Relaxed structures from a DFT study of the aqueous cleavage of the Si-N bond of SiH(NH2)2-NHSiH3 (a cluster model of hydrogen-rich nitride or polysilazane) by OH⁻; 3 further explicit waters

They can include metastable forms and fragments. Learned potentials proposed many of the starting structures.

The reactants' complex (16 H, 3 N, 4 O and 2 Si atoms, charge -1, singlet), relaxed in B3LYP-D4 in a continuum of water:
25
pbc="F F F"
N -0.031 -1.17 -1.912
Si -1.121 0.05 -1.338
N -0.361 1.555 -1.721
N -1.415 0.083 0.354
Si -2.635 -0.71 1.275
O 2.437 1.378 -0.818
O 1.229 -2.39 0.437
O 0.522 1.308 2.31
O 2.377 -0.181 1.335
H -0.419 -1.944 -2.45
H 0.858 -0.88 -2.317
H -2.438 -0.237 -1.962
H -0.759 2.401 -1.314
H -0.12 1.73 -2.697
H -0.688 0.533 0.934
H -3.277 0.223 2.239
H -2.11 -1.854 2.071
H -3.668 -1.231 0.345
H 1.489 1.452 -1.069
H 0.756 -2.033 -0.349
H 1.701 -1.583 0.813
H 0.729 2.209 2.026
H 1.301 0.735 1.965
H 3.197 -0.232 1.846
H 2.446 0.787 -0.003

The products' complex (16 H, 3 N, 4 O and 2 Si atoms, charge -1, singlet), relaxed in B3LYP-D4 in a continuum of water:
25
pbc="F F F"
N 1.614 1.606 -0.513
Si -0.048 1.655 -0.997
N -0.838 2.453 0.347
N 0.014 -1.608 0.852
Si 1.658 -2.145 0.886
O -0.811 0.273 -1.284
O -3.079 -0.21 -0.029
O -0.574 0.636 2.547
O 0.189 -1.481 -2.96
H 1.861 1.145 0.362
H 2.315 1.387 -1.22
H -0.021 2.502 -2.233
H -1.854 2.53 0.286
H -0.462 3.362 0.619
H -0.696 -2.33 0.984
H 2.129 -2.793 -0.374
H 1.8 -3.126 1.99
H 2.547 -0.984 1.137
H -0.266 -1.003 0.062
H -2.858 -0.116 0.909
H -2.214 -0.015 -0.507
H -0.354 -0.197 2.063
H -0.66 1.305 1.82
H 0.785 -2.038 -2.44
H -0.176 -0.805 -2.305

An intermediate (16 H, 3 N, 4 O and 2 Si atoms, charge -1, singlet), relaxed in B3LYP-D4 in a continuum of water:
25
pbc="F F F"
N 0.805 -1.088 -0.138
Si -0.925 0.065 0.197
N -0.977 -0.754 1.757
N -1.544 -0.629 -1.289
Si -3.108 -0.259 -1.903
O 0.031 1.433 0.109
O 3.024 0.513 -1.644
O 1.424 0.327 3.041
O 2.566 1.285 0.8
H 1.445 -1.049 0.659
H 1.348 -0.749 -0.941
H -2.223 0.85 0.435
H -0.64 -1.712 1.845
H -1.858 -0.668 2.263
H -0.993 -1.284 -1.842
H -3.304 1.187 -2.198
H -3.285 -1.008 -3.178
H -4.219 -0.655 -0.994
H 0.598 -2.076 -0.303
H 2.879 0.86 -0.695
H 2.578 1.155 -2.214
H 0.558 0.006 2.693
H 1.012 1.381 0.345
H 2.919 2.172 0.962
H 1.887 0.698 2.234

An intermediate (16 H, 3 N, 4 O and 2 Si atoms, charge -1, singlet), relaxed in B3LYP-D4 in a continuum of water:
25
pbc="F F F"
N -0.757 1.026 1.595
Si -0.061 -0.395 0.778
N 0.486 -1.862 1.629
N 0.078 -0.393 -0.996
Si -1.274 -0.696 -2.011
O 1.572 0.367 0.962
O 1.557 -3.085 -0.653
O -1.181 2.984 -0.295
O 1.67 2.772 -0.332
H -0.145 1.543 2.227
H -1.647 0.858 2.061
H -1.499 -1.011 0.616
H 1.245 -1.765 2.304
H -0.246 -2.447 2.029
H 0.853 0.115 -1.422
H -0.85 -0.47 -3.423
H -1.777 -2.093 -1.92
H -2.449 0.192 -1.769
H 2.274 -0.175 0.575
H 1.216 -2.784 0.237
H 1.24 -2.351 -1.211
H -1.605 2.576 -1.064
H -1.089 2.236 0.378
H 0.714 2.961 -0.436
H 1.675 1.898 0.14

An intermediate (16 H, 3 N, 4 O and 2 Si atoms, charge -1, singlet), relaxed in B3LYP-D4 in a continuum of water:
25
pbc="F F F"
N -1.784 1.097 0.351
Si -0.248 1.371 -0.448
N -0.127 1.474 -2.176
N -0.21 -0.809 -0.747
Si 1.178 -1.397 -1.672
O 2.528 -1.092 1.822
O -1.233 0.037 2.968
O -0.11 3.063 -0.098
O 0.082 -1.937 1.833
H -2.379 0.328 0.047
H -2.359 1.928 0.49
H 0.973 1.051 0.328
H -0.513 0.771 -2.801
H -0.156 2.394 -2.609
H -1.09 -1.113 -1.177
H 0.839 -1.359 -3.113
H 2.355 -0.546 -1.394
H 1.497 -2.796 -1.29
H 2.44 -0.237 1.375
H -0.75 -0.78 2.627
H -1.454 0.502 2.124
H -0.795 3.626 -0.488
H 1.575 -1.464 1.838
H -0.069 -2.878 1.997
H -0.191 -1.234 0.215
